Relaxed structures: I4/mmm TiH2(101) on Pnma PtSi(101)

11 cells of TiH2(101) on 3 of PtSi(101), with [1-5-1] along [10-1]; the film is strained by −0.8% and −3.4% in the plane and +2.0% along its normal. The learned potential PET-MAD placed the film on the substrate, for up to three pairs of terminations. DFT then relaxed up to 6 Å on each side of the interface, with the rest of the substrate held and the rest of the film rigid, and the same atoms of each slab alone.

The interface (88 H, 36 Pt, 36 Si and 44 Ti atoms), relaxed in r2SCAN+rVV10:
204
Lattice="0 8.1648 0 -10.8184 0 0 0 0 34.56" pbc="T T F"
Si -9.918 5.942 6.597
Si -6.311 5.942 6.597
Si -2.705 5.942 6.597
Pt -9.918 0.203 6.729
Pt -6.312 0.203 6.729
Pt -2.706 0.203 6.729
Pt -8.12 4.354 6.693
Pt -4.514 4.354 6.693
Pt -0.908 4.354 6.693
Si -9.919 2.577 7.258
Si -6.313 2.577 7.258
Si -2.707 2.577 7.258
Si -8.114 0.484 8.163
Si -4.508 0.484 8.163
Si -0.901 0.484 8.163
Si -8.106 5.231 8.837
Si -4.5 5.231 8.837
Si -0.893 5.231 8.837
Pt -8.121 2.79 9.092
Pt -4.515 2.79 9.092
Pt -0.909 2.79 9.092
Pt -9.908 6.804 9.12
Pt -6.302 6.804 9.12
Pt -2.696 6.804 9.12
Pt -8.108 0.395 10.615
Pt -4.502 0.395 10.615
Pt -0.896 0.395 10.615
Pt -9.922 4.449 10.675
Pt -6.316 4.449 10.675
Pt -2.71 4.449 10.675
Si -9.914 2.035 10.792
Si -6.308 2.035 10.792
Si -2.702 2.035 10.792
Si -9.917 6.823 11.495
Si -6.311 6.823 11.495
Si -2.705 6.823 11.495
Si -8.114 4.743 12.266
Si -4.508 4.743 12.266
Si -0.901 4.743 12.266
Si -8.109 1.391 12.938
Si -0.888 1.393 12.944
Si -4.5 1.397 12.951
Pt -9.906 3.039 13.137
Pt -6.294 3.037 13.133
Pt -2.69 3.038 13.113
Pt -8.12 7.136 13.088
Pt -0.899 7.148 13.084
Pt -4.511 7.155 13.081
Pt -6.345 0.673 14.648
Pt -2.692 0.685 14.643
Pt -4.467 4.817 14.648
Pt -0.923 4.802 14.643
Pt -9.913 0.653 14.675
Pt -8.081 4.76 14.651
Si -9.916 6.369 14.878
Si -6.271 6.403 14.887
Si -2.704 6.429 14.943
Si -9.979 3.013 15.545
Si -2.719 3.027 15.539
Si -6.352 3.029 15.591
Si -8.11 0.966 16.42
Si -4.529 0.957 16.392
Si -0.825 0.982 16.499
Pt -4.522 3.283 17.05
Si -7.963 5.765 16.979
Pt -8.208 3.326 17.104
Pt -0.931 3.363 17.073
Pt -9.796 7.333 17.065
Pt -6.251 7.433 17.057
Pt -2.646 7.533 17.081
Si -0.879 5.825 17.19
Si -4.429 5.799 17.332
H -3.836 2.491 18.737
H -9.852 0.916 18.81
H -6.758 1.683 18.752
H -1.997 0.052 18.939
H -0.946 3.111 18.898
H -8.798 3.787 18.867
H -5.856 4.628 18.939
H -2.852 5.242 18.978
H -0.063 5.97 19.011
H -7.833 6.808 19.09
H -4.802 7.512 19.116
Ti -8.115 0.426 19.172
Ti -5.075 1.126 19.19
Ti -9.125 5.582 19.35
Ti -2.213 1.832 19.352
Ti -0.29 7.787 19.386
Ti -10.079 2.61 19.502
Ti -7.028 3.352 19.508
Ti -6.157 6.349 19.502
Ti -4.218 4.162 19.58
Ti -3.179 6.944 19.597
Ti -1.224 4.759 19.655
H -3.49 0.635 20.125
H -0.551 1.358 20.12
H -8.367 2.086 20.128
H -9.402 7.352 20.099
H -6.445 8.148 20.08
H -5.391 2.789 20.156
H -2.536 3.522 20.195
H -10.314 4.335 20.177
H -7.459 5.085 20.167
H -1.484 6.539 20.246
H -4.505 5.833 20.299
H -8.089 0.385 21.318
H -5.132 1.117 21.34
H -2.19 1.847 21.354
H -10.051 2.593 21.401
H -7.117 3.344 21.417
H -9.063 5.587 21.367
H -6.132 6.34 21.44
H -0.226 7.798 21.377
H -4.153 4.073 21.485
H -1.183 4.821 21.525
H -3.167 7.061 21.497
Ti -9.348 7.327 22.038
Ti -6.423 8.087 22.044
Ti -3.474 0.646 22.073
Ti -0.519 1.364 22.081
Ti -8.383 2.098 22.075
Ti -5.446 2.837 22.077
Ti -2.473 3.566 22.126
Ti -10.306 4.341 22.117
Ti -7.412 5.101 22.103
Ti -1.479 6.576 22.14
Ti -4.461 5.832 22.154
H -1.783 0.151 22.777
H -9.647 0.878 22.769
H -6.703 1.626 22.775
H -3.759 2.358 22.778
H -0.775 3.097 22.79
H -8.641 3.837 22.785
H -5.729 4.579 22.791
H -2.758 5.323 22.802
H -10.601 6.086 22.777
H -7.68 6.842 22.768
H -4.745 7.585 22.778
H -3.406 0.621 24.035
H -0.456 1.363 24.035
H -8.324 2.105 24.035
H -5.373 2.847 24.035
H -2.423 3.59 24.035
H -10.291 4.332 24.035
H -7.34 5.074 24.035
H -4.39 5.816 24.035
H -1.44 6.559 24.035
H -9.307 7.301 24.035
H -6.357 8.043 24.035
Ti -1.718 0.127 24.704
Ti -9.586 0.869 24.704
Ti -6.635 1.611 24.704
Ti -3.685 2.354 24.704
Ti -0.734 3.096 24.704
Ti -8.602 3.838 24.704
Ti -5.652 4.58 24.704
Ti -2.701 5.323 24.704
Ti -10.569 6.065 24.704
Ti -7.619 6.807 24.704
Ti -4.668 7.55 24.704
H -7.893 0.378 25.404
H -4.943 1.121 25.404
H -1.992 1.863 25.404
H -9.86 2.605 25.404
H -6.91 3.347 25.404
H -3.959 4.09 25.404
H -1.009 4.832 25.404
H -8.877 5.574 25.404
H -5.926 6.316 25.404
H -2.976 7.059 25.404
H -0.025 7.801 25.404
H -1.631 0.105 26.618
H -9.499 0.848 26.618
H -6.549 1.59 26.618
H -3.598 2.332 26.618
H -0.648 3.074 26.618
H -8.516 3.817 26.618
H -5.565 4.559 26.618
H -2.615 5.301 26.618
H -10.483 6.043 26.618
H -7.532 6.786 26.618
H -4.582 7.528 26.618
Ti -7.808 0.356 27.25
Ti -4.858 1.098 27.25
Ti -1.907 1.841 27.25
Ti -9.775 2.583 27.25
Ti -6.825 3.325 27.25
Ti -3.874 4.067 27.25
Ti -0.924 4.81 27.25
Ti -8.792 5.552 27.25
Ti -5.841 6.294 27.25
Ti -2.891 7.036 27.25
Ti -10.759 7.779 27.25
H -3.194 0.607 28.066
H -0.244 1.349 28.066
H -8.112 2.092 28.066
H -5.161 2.834 28.066
H -2.211 3.576 28.066
H -10.079 4.318 28.066
H -7.128 5.061 28.066
H -4.178 5.803 28.066
H -1.227 6.545 28.066
H -9.095 7.287 28.066
H -6.145 8.03 28.066

The strained slab of I4/mmm TiH2(101) alone (88 H and 44 Ti atoms), relaxed in r2SCAN+rVV10:
132
Lattice="0 8.1648 0 -10.8184 0 0 0 0 22.4" pbc="T T F"
H -1.974 0.149 6.402
H -9.842 0.891 6.402
H -6.891 1.634 6.402
H -3.941 2.376 6.402
H -0.991 3.118 6.402
H -8.858 3.86 6.402
H -5.908 4.603 6.402
H -2.958 5.345 6.402
H -0.007 6.087 6.402
H -7.875 6.829 6.402
H -4.925 7.572 6.402
Ti -8.179 0.4 7.276
Ti -5.228 1.142 7.276
Ti -2.278 1.884 7.276
Ti -10.146 2.627 7.276
Ti -7.195 3.369 7.276
Ti -4.245 4.111 7.276
Ti -1.294 4.853 7.276
Ti -9.162 5.596 7.276
Ti -6.212 6.338 7.276
Ti -3.261 7.08 7.276
Ti -0.311 7.822 7.276
H -3.541 0.651 7.92
H -0.59 1.394 7.92
H -8.458 2.136 7.92
H -5.508 2.878 7.92
H -2.557 3.62 7.92
H -10.425 4.363 7.92
H -7.475 5.105 7.92
H -4.524 5.847 7.92
H -1.574 6.589 7.92
H -9.442 7.332 7.92
H -6.491 8.074 7.92
H -8.112 0.391 9.162
H -5.161 1.133 9.162
H -2.211 1.875 9.162
H -10.079 2.617 9.162
H -7.128 3.36 9.162
H -4.178 4.102 9.162
H -1.227 4.844 9.162
H -9.095 5.586 9.162
H -6.145 6.329 9.162
H -3.194 7.071 9.162
H -0.244 7.813 9.162
Ti -3.475 0.643 9.885
Ti -0.524 1.385 9.885
Ti -8.392 2.127 9.885
Ti -5.442 2.87 9.885
Ti -2.491 3.612 9.885
Ti -10.359 4.354 9.885
Ti -7.409 5.096 9.885
Ti -4.458 5.839 9.885
Ti -1.508 6.581 9.885
Ti -9.376 7.323 9.885
Ti -6.425 8.066 9.885
H -1.786 0.152 10.563
H -9.654 0.894 10.563
H -6.703 1.637 10.563
H -3.753 2.379 10.563
H -0.802 3.121 10.563
H -8.67 3.863 10.563
H -5.72 4.606 10.563
H -2.769 5.348 10.563
H -10.637 6.09 10.563
H -7.687 6.832 10.563
H -4.736 7.574 10.563
H -3.381 0.631 11.813
H -0.43 1.373 11.813
H -8.298 2.115 11.813
H -5.348 2.857 11.813
H -2.397 3.6 11.813
H -10.265 4.342 11.813
H -7.315 5.084 11.813
H -4.364 5.826 11.813
H -1.414 6.569 11.813
H -9.282 7.311 11.813
H -6.331 8.053 11.813
Ti -1.692 0.137 12.483
Ti -9.56 0.879 12.483
Ti -6.61 1.621 12.483
Ti -3.659 2.364 12.483
Ti -0.709 3.106 12.483
Ti -8.577 3.848 12.483
Ti -5.626 4.59 12.483
Ti -2.676 5.333 12.483
Ti -10.544 6.075 12.483
Ti -7.593 6.817 12.483
Ti -4.643 7.559 12.483
H -7.868 0.388 13.182
H -4.917 1.131 13.182
H -1.967 1.873 13.182
H -9.835 2.615 13.182
H -6.884 3.357 13.182
H -3.934 4.099 13.182
H -0.983 4.842 13.182
H -8.851 5.584 13.182
H -5.901 6.326 13.182
H -2.95 7.069 13.182
H 0 7.811 13.182
H -1.606 0.115 14.397
H -9.474 0.858 14.397
H -6.523 1.6 14.397
H -3.573 2.342 14.397
H -0.622 3.084 14.397
H -8.49 3.826 14.397
H -5.54 4.569 14.397
H -2.589 5.311 14.397
H -10.457 6.053 14.397
H -7.507 6.795 14.397
H -4.556 7.538 14.397
Ti -7.783 0.366 15.029
Ti -4.832 1.108 15.029
Ti -1.882 1.851 15.029
Ti -9.75 2.593 15.029
Ti -6.799 3.335 15.029
Ti -3.849 4.077 15.029
Ti -0.898 4.819 15.029
Ti -8.766 5.562 15.029
Ti -5.816 6.304 15.029
Ti -2.865 7.046 15.029
Ti -10.733 7.788 15.029
H -3.169 0.617 15.845
H -0.218 1.359 15.845
H -8.086 2.102 15.845
H -5.136 2.844 15.845
H -2.185 3.586 15.845
H -10.053 4.328 15.845
H -7.103 5.071 15.845
H -4.152 5.813 15.845
H -1.202 6.555 15.845
H -9.07 7.297 15.845
H -6.119 8.04 15.845
